Relaxed surfaces of Ta5Nb2 (P6/mmm)

Miller indices refer to the conventional cell with roughly a = 5.4 Å, c = 5.2 Å. A slab's termination, or an adsorbate's site, needn't be the most stable one. Unless it was free, the lattice is the bulk crystal's, which may come from another functional.

A (0001) slab (6 Nb and 15 Ta atoms), relaxed in r2SCAN with the first 7 atoms held:
21
Lattice="5.3819 0 0 -2.691 4.6609 0 0 0 29.3559" pbc="T T F"
Nb 2.691 1.554 12.697
Nb 0 3.107 12.697
Ta 0 0 13.983
Ta 2.691 0 15.321
Ta -1.345 2.33 15.321
Ta 1.345 2.33 15.321
Ta 0 0 16.659
Nb 2.691 1.554 7.762
Nb 0 3.107 7.762
Ta 0 0 8.634
Ta 2.691 0 10.13
Ta -1.345 2.33 10.13
Ta 1.345 2.33 10.13
Ta 0 0 11.408
Nb 2.691 1.554 17.934
Nb 0 3.107 17.934
Ta 0 0 19.225
Ta 2.691 0 20.559
Ta -1.345 2.33 20.559
Ta 1.345 2.33 20.559
Ta 0 0 21.781

A (10-10) slab (6 Nb and 15 Ta atoms), relaxed in r2SCAN with the first 7 atoms held:
21
Lattice="5.2473 0 0 0 5.3819 0 0 0 27.3291" pbc="T T F"
Ta 0 0 12.111
Ta 1.338 2.691 12.111
Ta 3.91 2.691 12.111
Nb 2.624 0 13.665
Ta 0 1.345 14.441
Ta 0 4.036 14.441
Nb 2.624 2.691 15.218
Ta 0 2.691 7.376
Ta 1.327 0 7.703
Ta 3.921 0 7.703
Nb 2.624 2.691 8.884
Ta 0 1.366 9.801
Ta 0 4.016 9.801
Nb 2.624 0 10.538
Ta 1.322 0 16.75
Ta 3.925 0 16.75
Ta 0 2.691 16.825
Nb 2.624 2.691 18.151
Ta 0 1.287 19.165
Ta 0 4.095 19.165
Nb 2.624 0 19.406

A (10-11) slab (16 Nb and 40 Ta atoms), relaxed in r2SCAN:
56
Lattice="5.3819 0 0 0 14.0369 0 0 0 28.8389" pbc="T T F"
Ta 1.41 12.778 7.72
Ta 3.972 12.778 7.72
Ta 2.691 9.715 8.442
Ta 0 2.403 8.509
Nb 2.691 0.98 8.95
Nb 0 7.712 8.992
Ta 0 10.836 9.011
Ta 2.691 4.11 9.106
Ta 0 4.845 9.904
Nb 2.691 6.934 9.93
Nb 0 13.888 9.926
Ta 2.691 11.848 10.037
Ta 1.334 9.374 10.949
Ta 4.048 9.374 10.949
Ta 1.356 2.459 10.956
Ta 4.026 2.459 10.956
Ta 0 6.754 11.803
Ta 2.691 13.878 11.788
Nb 2.691 4.93 12.069
Nb 0 11.844 12.068
Ta 0 0.853 12.691
Ta 2.691 7.853 12.73
Nb 2.691 10.847 13.243
Nb 0 3.851 13.259
Ta 2.691 1.845 13.559
Ta 0 8.84 13.577
Ta 1.346 6.296 14.446
Ta 4.036 6.296 14.446
Ta 1.346 13.319 14.393
Ta 4.036 13.319 14.393
Ta 2.691 3.734 15.279
Ta 0 10.776 15.262
Nb 0 1.728 15.579
Nb 2.691 8.769 15.596
Ta 0 4.726 16.148
Ta 2.691 11.763 16.109
Nb 2.691 0.648 16.77
Nb 0 7.772 16.771
Ta 0 12.862 17.036
Ta 2.691 5.737 17.051
Ta 1.356 3.12 17.883
Ta 4.026 3.12 17.883
Ta 1.334 10.242 17.89
Ta 4.048 10.242 17.89
Ta 2.691 7.768 18.802
Ta 0 0.734 18.935
Nb 0 5.728 18.913
Nb 2.691 12.682 18.909
Ta 2.691 1.469 19.733
Ta 0 8.78 19.828
Nb 0 11.904 19.847
Nb 2.691 4.598 19.889
Ta 0 3.176 20.329
Ta 2.691 9.901 20.397
Ta 1.41 6.838 21.119
Ta 3.972 6.838 21.119

A (11-21) slab (20 Nb and 50 Ta atoms), relaxed in r2SCAN:
70
Lattice="7.5166 0 0 -3.4727 14.6266 0 0 0 26.8723" pbc="T T F"
Ta 6.712 0.646 7.639
Ta 2.868 4.107 8.436
Ta 0.701 10.812 8.369
Ta -0.047 2.948 8.598
Ta 3.118 6.859 8.61
Ta -1.833 9.969 8.632
Ta 1.21 13.958 8.61
Nb 0.042 7.955 8.934
Nb 1.651 0.651 8.956
Nb 5.528 5.534 8.977
Nb 3.802 12.877 8.987
Ta 4.599 2.36 9.303
Ta 2.682 9.729 9.521
Ta 0.936 5.294 9.725
Ta -0.863 12.483 9.726
Ta 6.462 0.841 10.514
Ta 4.738 8.117 10.506
Ta 3.633 0.078 10.963
Nb 1.762 2.579 11.008
Ta 6.575 3.761 11.018
Ta 1.921 7.396 11.044
Ta 4.79 11.046 10.972
Nb 3.744 5 11.067
Nb 0.025 9.84 11.118
Nb 1.921 12.329 11.073
Ta -2.711 13.995 11.628
Ta -0.952 6.72 11.699
Ta 4.596 2.315 12.235
Ta 2.851 9.627 12.31
Ta 0.969 5.192 12.799
Ta -0.785 12.482 12.763
Ta 2.683 0.847 13.379
Nb -0.109 2.066 13.426
Ta 5.59 4.493 13.436
Nb 3.772 6.92 13.446
Ta 3.854 11.807 13.436
Nb 2.001 14.253 13.42
Ta 0.98 8.14 13.494
Nb -1.811 9.361 13.452
Ta 2.694 3.795 14.073
Ta 0.976 11.132 14.109
Ta -0.933 6.671 14.638
Ta -2.661 13.986 14.563
Ta 4.615 2.267 15.174
Ta 2.901 9.619 15.245
Ta 1.742 1.591 15.829
Nb -0.081 3.986 15.805
Nb -1.73 11.284 15.799
Nb 0.166 13.774 15.754
Ta 4.605 5.226 15.854
Nb 1.901 6.408 15.865
Ta 0.03 8.909 15.909
Ta 2.917 12.567 15.9
Ta 6.441 0.87 16.367
Ta 4.718 8.145 16.358
Ta 2.727 3.692 17.148
Ta 1.054 11.13 17.146
Ta -2.492 13.884 17.352
Ta -0.936 6.626 17.569
Nb 3.621 1.032 17.939
Nb 5.652 3.453 17.895
Nb 2.012 8.336 17.916
Nb 3.905 10.737 17.886
Ta 2.024 13.644 18.24
Ta 0.546 2.128 18.262
Ta 3.71 6.039 18.274
Ta -1.02 9.655 18.262
Ta 0.796 4.88 18.436
Ta -0.511 12.801 18.503
Ta 4.468 8.341 19.233

A (11-20) slab (8 Nb and 20 Ta atoms), relaxed in r2SCAN:
28
Lattice="5.2473 0 0 0 9.3218 0 0 0 25.6639" pbc="T T F"
Ta 0 7.193 7.589
Ta 0 4.722 8.652
Nb 2.624 6.35 8.949
Nb 2.624 3.184 9.053
Ta 1.341 9.187 9.085
Ta 3.907 9.187 9.085
Ta 0 2.358 9.926
Ta 0 6.934 10.239
Nb 2.624 1.548 11.381
Ta 1.324 4.633 11.41
Ta 3.923 4.633 11.41
Nb 2.624 7.721 11.577
Ta 0 9.293 11.588
Ta 0 2.296 12.734
Ta 0 6.957 12.93
Nb 2.624 3.061 14.087
Ta 0 4.632 14.076
Nb 2.624 6.209 14.283
Ta 1.324 9.294 14.253
Ta 3.923 9.294 14.253
Ta 0 2.274 15.425
Ta 0 7.019 15.738
Ta 1.341 4.526 16.579
Ta 3.907 4.526 16.579
Nb 2.624 7.844 16.61
Nb 2.624 1.689 16.715
Ta 0 0.061 17.012
Ta 0 2.532 18.075

A (21-30) slab (24 Nb and 60 Ta atoms), relaxed in r2SCAN:
84
Lattice="10.4946 0 0 0 14.2393 0 0 0 25.4699" pbc="T T F"
Ta 0 11.991 7.647
Ta 5.247 0.477 8.228
Ta 0 0.484 8.264
Ta 2.59 4.959 8.347
Ta 7.904 4.959 8.347
Nb 2.637 1.954 8.39
Nb 7.857 1.954 8.39
Ta 5.247 7.603 8.364
Ta 0 7.858 8.402
Nb 2.495 13.306 8.85
Nb 7.999 13.306 8.85
Ta 5.247 2.969 9.044
Ta 0 3.018 9.07
Ta 3.957 10.044 9.398
Ta 6.538 10.044 9.398
Ta 1.344 10.276 9.541
Ta 9.15 10.276 9.541
Ta 0 5.586 9.815
Ta 5.247 5.511 9.902
Nb 2.638 7.217 9.881
Nb 7.857 7.217 9.881
Ta 5.247 12.641 9.879
Ta 0 12.753 10.168
Nb 2.626 3.974 10.639
Nb 7.869 3.974 10.639
Ta 3.926 0.918 10.881
Ta 6.569 0.918 10.881
Ta 1.325 0.992 10.983
Ta 9.17 0.992 10.983
Ta 5.247 8.023 11.028
Ta 0 8.102 11.003
Nb 2.638 12.224 11.568
Nb 7.857 12.224 11.568
Ta 5.247 3.549 11.746
Ta 0 3.594 11.747
Ta 5.247 10.644 11.897
Ta 0 10.693 12.02
Nb 2.649 9.131 12.163
Nb 7.846 9.131 12.163
Ta 5.247 13.189 12.638
Ta 1.341 6.127 12.714
Ta 9.154 6.127 12.714
Ta 3.906 6.078 12.756
Ta 6.588 6.078 12.756
Ta 0 13.255 12.832
Nb 2.598 3.074 13.307
Nb 7.896 3.074 13.307
Ta 5.247 1.512 13.45
Ta 0 1.561 13.573
Ta 5.247 8.611 13.723
Ta 0 8.656 13.724
Nb 2.609 14.22 13.902
Nb 7.885 14.22 13.902
Ta 0 4.182 14.442
Ta 5.247 4.104 14.467
Ta 3.923 11.213 14.487
Ta 6.572 11.213 14.487
Ta 1.322 11.288 14.589
Ta 9.173 11.288 14.589
Nb 2.621 8.231 14.831
Nb 7.873 8.231 14.831
Ta 5.247 13.692 15.302
Nb 2.61 4.989 15.589
Nb 7.885 4.989 15.589
Ta 0 6.694 15.568
Ta 0 13.804 15.591
Ta 5.247 6.619 15.655
Ta 3.903 1.929 15.929
Ta 6.592 1.929 15.929
Ta 1.29 2.161 16.072
Ta 9.204 2.161 16.072
Ta 0 9.236 16.426
Ta 5.247 9.187 16.4
Nb 2.752 13.139 16.62
Nb 7.743 13.139 16.62
Ta 5.247 4.347 17.068
Ta 0 4.602 17.105
Ta 2.657 7.247 17.123
Ta 7.838 7.247 17.123
Nb 2.61 10.252 17.08
Nb 7.885 10.252 17.08
Ta 0 11.728 17.242
Ta 5.247 11.721 17.206
Ta 5.247 0.214 17.822

A (20-21) slab (10 Nb and 25 Ta atoms), relaxed in r2SCAN:
35
Lattice="5.3819 0 0 2.691 11.4831 0 0 0 24.5053" pbc="T T F"
Ta 5.382 3.029 7.845
Ta 2.691 4.753 7.895
Nb 2.691 7.828 7.986
Ta 4.084 10.687 8.032
Ta 6.679 10.687 8.032
Nb 2.691 1.747 8.668
Ta 5.382 5.803 8.657
Ta 5.382 8.292 9.558
Nb 5.382 1.089 9.925
Ta 1.365 3.837 10.145
Ta 4.017 3.837 10.145
Ta 2.691 9.602 10.073
Nb 2.691 6.556 10.364
Ta 5.382 10.771 10.668
Ta 2.691 1.654 11.746
Nb 5.382 5.983 11.815
Ta 5.382 2.904 12.253
Ta 4.036 8.645 12.253
Ta 6.727 8.645 12.253
Nb 2.691 11.307 12.69
Ta 2.691 4.154 12.759
Ta 2.691 6.52 13.837
Nb 5.382 10.735 14.142
Ta 1.365 1.971 14.361
Ta 4.017 1.971 14.361
Ta 5.382 7.689 14.432
Nb 5.382 4.719 14.581
Ta 2.691 8.999 14.948
Ta 5.382 0.005 15.848
Nb 2.691 4.06 15.837
Ta 3.988 6.603 16.473
Ta 6.775 6.603 16.473
Nb 5.382 9.462 16.519
Ta 2.691 1.054 16.61
Ta 5.382 2.778 16.66

A (10-12) slab (20 Nb and 50 Ta atoms), relaxed in r2SCAN:
70
Lattice="5.3819 0 0 0 21.3944 0 0 0 26.3316" pbc="T T F"
Ta 2.691 0.434 7.762
Ta 1.377 8.611 8.464
Ta 4.005 8.611 8.464
Nb 0 14.814 8.52
Ta 1.408 19.488 8.528
Ta 3.973 19.488 8.528
Nb 0 3.647 8.642
Ta 2.691 5.759 8.621
Ta 0 0.526 8.73
Ta 0 10.948 8.747
Ta 2.691 16.528 8.661
Nb 2.691 13.467 9.213
Nb 2.691 2.562 9.358
Ta 0 6.566 9.608
Ta 0 17.459 9.712
Nb 2.691 10.643 10.304
Nb 2.691 21.353 10.638
Ta 2.691 7.318 10.728
Ta 0 12.685 10.655
Ta 2.691 18.118 10.839
Ta 0 1.855 11.009
Ta 1.338 4.602 10.965
Ta 4.044 4.602 10.965
Ta 1.341 15.4 10.953
Ta 4.041 15.4 10.953
Nb 0 9.212 11.081
Nb 0 20.02 11.289
Ta 2.691 13.283 11.982
Ta 2.691 2.598 12.244
Nb 0 6.573 12.718
Nb 0 17.308 12.764
Ta 2.691 8.51 13.01
Ta 1.344 11.221 12.997
Ta 4.038 11.221 12.997
Ta 0 13.909 13.16
Ta 2.691 19.269 13.171
Ta 1.347 0.562 13.334
Ta 4.035 0.562 13.334
Ta 0 3.274 13.322
Nb 2.691 5.21 13.613
Nb 2.691 15.87 13.568
Ta 0 9.186 14.088
Ta 0 19.895 14.35
Nb 2.691 13.158 15.042
Nb 2.691 2.572 15.25
Ta 2.691 9.929 15.322
Ta 1.353 7.182 15.367
Ta 4.029 7.182 15.367
Ta 1.35 17.778 15.379
Ta 4.032 17.778 15.379
Ta 0 15.06 15.493
Ta 0 4.465 15.604
Nb 0 11.825 15.694
Ta 2.691 20.493 15.676
Nb 0 1.141 16.028
Ta 2.691 15.719 16.62
Ta 2.691 5.218 16.724
Nb 0 9.222 16.974
Nb 0 19.711 17.119
Ta 2.691 0.836 17.585
Ta 2.691 11.258 17.602
Ta 0 6.025 17.71
Nb 2.691 8.136 17.689
Ta 0 16.65 17.671
Ta 1.282 13.69 17.803
Ta 4.099 13.69 17.803
Nb 2.691 18.364 17.812
Ta 1.314 3.173 17.867
Ta 4.068 3.173 17.867
Ta 0 11.349 18.569

A (21-31) slab (28 Nb and 70 Ta atoms), relaxed in r2SCAN:
98
Lattice="11.7942 0 0 4.9118 13.3653 0 0 0 26.5904" pbc="T T F"
Ta 10.417 10.826 7.581
Ta 4.33 11.168 7.574
Ta 9.998 0.484 8.344
Ta 2.741 6.359 8.306
Ta 5.621 7.288 8.319
Ta 10.931 13.239 8.295
Nb 13.112 11.318 8.422
Nb 4.596 4.495 8.465
Nb 3.514 1.797 8.872
Nb 11.768 8.756 8.857
Ta 15.022 9.052 8.943
Ta 12.395 2.574 9
Ta 9.331 6.272 9.024
Ta 8.859 9.25 8.97
Ta 5.874 13.142 8.951
Ta 6.784 2.414 9.056
Ta 8.369 12.156 9.507
Nb 5.916 9.869 9.695
Nb 9.52 3.13 9.836
Ta 11.641 5.498 9.769
Ta 6.97 4.935 9.851
Ta 15.417 11.635 10.024
Nb 8.175 0.203 10.417
Ta 2.315 4.458 10.397
Ta 10.713 11.205 10.447
Nb 4.596 6.813 10.546
Ta 13.55 7.444 10.604
Ta 7.56 7.49 10.636
Ta 5.303 0.785 10.743
Ta 11.108 0.839 10.886
Ta 13.038 10.333 11.232
Nb 2.296 1.344 11.329
Ta 4.686 3.642 11.26
Nb 10.557 8.049 11.303
Ta 8.303 9.947 11.537
Ta 11.762 3.268 11.645
Nb 9.394 5.212 11.89
Nb 5.995 11.921 11.883
Ta 7.118 2.803 12.005
Ta 3.621 9.444 11.989
Ta 6.568 5.694 12.448
Ta 8.951 12.458 12.444
Ta 12.374 5.766 12.477
Ta 14.87 12.391 12.537
Ta 5.902 8.685 12.871
Ta 9.36 1.973 13.001
Nb 3.543 6.259 13.016
Nb 11.924 12.96 13.062
Ta 4.71 1.535 13.334
Ta 12.982 8.218 13.256
Nb 10.679 10.158 13.528
Nb 2.354 3.494 13.574
Ta 8.331 7.779 13.59
Ta 11.789 1.067 13.72
Ta 5.317 3.987 14.113
Ta 11.123 4.058 14.143
Ta 7.733 10.726 14.053
Ta 13.652 10.66 14.146
Ta 2.276 0.309 14.601
Ta 10.573 6.95 14.585
Nb 8.297 4.541 14.7
Nb 4.814 11.197 14.708
Ta 5.929 6.484 14.945
Ta 14.3 13.171 15.053
Nb 7.135 1.703 15.287
Ta 13.005 6.11 15.33
Nb 3.601 8.409 15.262
Ta 9.565 12.785 15.359
Ta 6.583 8.913 15.704
Ta 12.388 8.967 15.847
Ta 4.141 2.308 15.986
Ta 10.131 2.262 15.954
Nb 1.301 2.939 16.044
Ta 11.891 11.912 16.143
Ta 3.582 5.294 16.193
Nb 9.516 9.549 16.174
Ta 7.186 11.483 16.567
Ta 10.721 4.818 16.74
Ta 6.05 4.254 16.821
Nb 8.172 6.623 16.754
Nb 4.893 13.249 16.896
Ta 14.234 10.962 17.084
Ta 10.907 7.338 17.534
Ta 8.832 0.503 17.621
Ta 2.669 0.7 17.647
Ta 8.36 3.48 17.566
Ta 5.296 7.178 17.591
Ta 4.935 9.975 17.64
Nb 5.923 0.997 17.733
Nb 14.177 7.956 17.718
Nb 13.095 5.257 18.126
Ta 7.693 9.268 18.246
Nb 9.491 11.8 18.169
Ta 12.07 2.465 18.271
Ta 3.156 3.393 18.284
Ta 11.673 9.879 18.296
Ta 6.479 11.95 19.016
Ta 12.186 12.292 19.009

A (30-31) slab (14 Nb and 35 Ta atoms), relaxed in r2SCAN with the first 16 atoms held:
49
Lattice="5.3819 0 0 2.691 16.4175 0 0 0 24.9629" pbc="T T F"
Ta 2.691 7.457 10.795
Ta 5.382 8.74 11.174
Ta 2.691 10.022 11.554
Nb 2.691 0.31 11.919
Ta 1.345 3.047 11.919
Ta 4.036 3.047 11.919
Nb 5.382 5.783 11.919
Ta 2.691 12.488 12.284
Ta 5.382 13.771 12.664
Ta 2.691 15.054 13.044
Nb 2.691 5.342 13.409
Ta 1.345 8.078 13.409
Ta 4.036 8.078 13.409
Nb 5.382 10.814 13.409
Ta 5.382 1.102 13.774
Ta 2.691 2.385 14.154
Ta 1.388 4.442 7.49
Ta 3.994 4.442 7.49
Nb 5.382 1.709 7.8
Nb 2.691 6.933 7.922
Ta 2.691 15.012 8.101
Ta 5.382 13.346 8.246
Ta 5.382 16.183 8.723
Ta 3.982 9.476 8.901
Ta 6.782 9.476 8.901
Nb 5.382 6.628 9.136
Nb 2.691 12.189 9.192
Ta 2.691 2.35 9.312
Ta 5.382 3.724 9.669
Ta 2.691 4.943 10.115
Nb 5.382 0.728 10.342
Nb 5.382 11.663 10.539
Ta 4.019 14.43 10.455
Ta 6.744 14.43 10.455
Ta 5.382 3.686 14.509
Nb 5.382 15.855 14.767
Ta 4.019 13.093 14.851
Ta 6.745 13.093 14.851
Nb 2.691 10.343 15.043
Ta 5.382 6.221 15.094
Ta 2.691 7.301 15.74
Ta 5.382 8.867 15.751
Nb 2.691 4.387 16.013
Nb 2.691 15.363 16.09
Ta 1.306 1.563 16.354
Ta 4.076 1.563 16.354
Ta 5.382 11.397 16.572
Ta 5.382 14.181 17.065
Ta 2.691 12.67 17.22

A (11-22) slab (24 Nb and 60 Ta atoms), relaxed in r2SCAN:
84
Lattice="7.5166 0 0 0 18.6436 0 0 0 26.1713" pbc="T T F"
Ta 6.073 18.633 7.791
Nb 1.47 12.56 7.907
Nb 1.417 15.337 7.915
Ta 4.554 2.125 8.278
Ta 4.652 16.408 8.321
Ta 4.709 11.462 8.366
Ta 6.337 13.848 8.492
Ta 2.347 18.551 8.51
Ta 4.945 7.252 8.578
Ta 2.334 9.5 8.564
Ta 6.128 4.453 8.717
Ta 3.61 4.711 9.179
Ta 3.677 13.969 9.216
Nb 7.362 1.59 9.487
Nb 7.339 10.94 9.537
Nb 7.345 17.052 9.545
Nb 7.415 7.701 9.565
Ta 2.739 7.012 10.145
Ta 4.532 0.024 10.211
Ta 2.733 2.353 10.183
Ta 2.708 11.705 10.248
Ta 2.715 16.3 10.214
Ta 0.631 4.705 10.293
Ta 4.522 9.378 10.25
Ta 0.7 13.992 10.324
Ta 1.74 0.03 11.232
Nb 5.444 3.089 11.196
Nb 5.455 6.188 11.202
Nb 5.494 12.436 11.171
Nb 5.462 15.545 11.179
Ta 1.735 9.327 11.262
Ta 6.377 0.039 12.125
Ta 0.798 2.377 12.135
Ta 2.762 4.661 12.054
Ta 0.798 6.966 12.148
Ta 6.373 9.314 12.127
Ta 2.754 14.008 12.114
Ta 0.801 11.674 12.203
Ta 0.81 16.324 12.205
Nb 3.568 1.612 13.086
Ta 7.326 4.666 13.086
Nb 3.568 7.742 13.086
Nb 3.568 10.876 13.086
Ta 7.326 13.995 13.086
Nb 3.568 17.114 13.086
Ta 0.759 0.039 14.046
Ta 6.338 2.377 14.036
Ta 6.338 6.966 14.023
Ta 0.763 9.314 14.045
Ta 6.335 11.674 13.968
Ta 6.326 16.324 13.966
Ta 4.374 4.661 14.118
Ta 4.382 14.008 14.057
Ta 5.396 0.03 14.939
Ta 5.401 9.327 14.909
Nb 1.692 3.089 14.975
Nb 1.681 6.188 14.969
Nb 1.642 12.436 15.001
Nb 1.674 15.545 14.992
Ta 6.436 13.992 15.847
Ta 6.505 4.705 15.878
Ta 2.614 9.378 15.921
Ta 4.428 11.705 15.923
Ta 2.604 0.024 15.96
Ta 4.403 2.353 15.988
Ta 4.397 7.012 16.027
Ta 4.421 16.3 15.958
Nb 7.238 7.701 16.606
Nb 7.313 10.94 16.634
Nb 7.307 17.052 16.627
Nb 7.291 1.59 16.684
Ta 3.526 4.711 16.992
Ta 3.459 13.969 16.955
Ta 1.007 4.453 17.454
Ta 2.19 7.252 17.593
Ta 4.801 9.5 17.607
Ta 0.799 13.848 17.68
Ta 4.789 18.551 17.661
Ta 2.426 11.462 17.806
Ta 2.581 2.125 17.894
Ta 2.484 16.408 17.85
Nb 5.666 12.56 18.264
Nb 5.719 15.337 18.256
Ta 1.063 18.633 18.381

A (10-13) slab (28 Nb and 70 Ta atoms), relaxed in r2SCAN:
98
Lattice="10.7639 0 0 2.691 14.9349 0 0 0 26.3631" pbc="T T F"
Ta 2.688 0.428 7.596
Ta 5.384 10.189 7.872
Ta 10.763 10.452 7.865
Ta 4.109 12.882 8.14
Ta 6.658 12.89 8.148
Nb 5.409 6.39 8.177
Nb 10.739 6.358 8.161
Ta 9.448 12.993 8.31
Ta 12.08 12.982 8.309
Ta 0.296 0.341 8.752
Ta 5.085 0.352 8.754
Ta 2.685 10.713 9.012
Ta 8.076 10.713 9.02
Nb 5.355 3.815 9.206
Nb 10.788 3.818 9.194
Ta 2.684 5.517 9.47
Ta 8.079 5.492 9.502
Nb 2.695 2.276 9.623
Nb 8.065 2.394 9.698
Ta 4.032 8.36 9.733
Ta 9.432 8.353 9.724
Ta 12.092 8.354 9.692
Ta 6.731 8.359 9.76
Ta 5.382 11.106 10.227
Ta 10.759 11.102 10.261
Nb 5.381 14.421 10.482
Nb 10.767 14.45 10.47
Ta 5.374 6.228 10.857
Ta 10.77 6.234 10.857
Nb 2.69 12.991 10.908
Nb 8.077 12.996 10.914
Ta 5.409 1.396 11.107
Ta 10.737 1.401 11.101
Ta 1.348 4.037 11.704
Ta 4.031 4.035 11.714
Ta 6.725 4.052 11.75
Ta 9.419 4.053 11.739
Ta 2.686 6.769 11.925
Nb 2.693 10.036 11.894
Nb 8.072 10.049 11.906
Ta 8.074 6.753 11.953
Ta 2.688 1.848 12.488
Ta 8.075 1.859 12.494
Nb 5.381 8.586 12.521
Nb 10.765 8.577 12.524
Ta 5.379 11.989 12.628
Ta 10.767 11.969 12.643
Ta 4.026 14.607 13.189
Ta 6.727 14.597 13.182
Ta 9.429 14.586 13.174
Ta 12.109 14.597 13.182
Ta 5.385 2.269 13.735
Ta 10.76 2.29 13.72
Nb 5.383 5.673 13.842
Nb 10.763 5.681 13.839
Ta 2.688 12.4 13.869
Ta 8.076 12.411 13.875
Ta 2.69 7.505 14.41
Ta 8.078 7.49 14.438
Nb 2.691 4.209 14.457
Nb 8.071 4.222 14.469
Ta 4.039 10.207 14.613
Ta 6.732 10.223 14.649
Ta 12.109 10.205 14.624
Ta 9.416 10.222 14.659
Ta 5.354 12.862 15.256
Ta 10.791 12.857 15.262
Nb 2.686 1.263 15.449
Nb 8.074 1.268 15.455
Ta 5.39 8.031 15.507
Ta 10.758 8.024 15.506
Nb 2.688 14.743 15.893
Nb 8.074 14.772 15.881
Ta 5.382 3.153 16.136
Ta 10.769 3.156 16.102
Ta 1.332 5.906 16.639
Ta 4.032 5.9 16.603
Ta 6.731 5.899 16.63
Ta 9.436 5.905 16.671
Nb 2.699 11.865 16.665
Nb 8.069 11.983 16.74
Ta 8.08 8.742 16.894
Ta 2.685 8.766 16.861
Nb 5.409 10.443 17.157
Nb 10.74 10.44 17.169
Ta 2.688 3.545 17.344
Ta 8.079 3.545 17.351
Ta 5.678 13.907 17.609
Ta 10.468 13.917 17.611
Ta 1.316 1.266 18.053
Ta 9.448 1.276 18.054
Ta 4.106 1.368 18.216
Ta 6.655 1.376 18.223
Nb 5.355 7.868 18.186
Nb 10.789 7.901 18.202
Ta 10.765 3.807 18.498
Ta 5.38 4.069 18.491
Ta 8.076 13.83 18.767
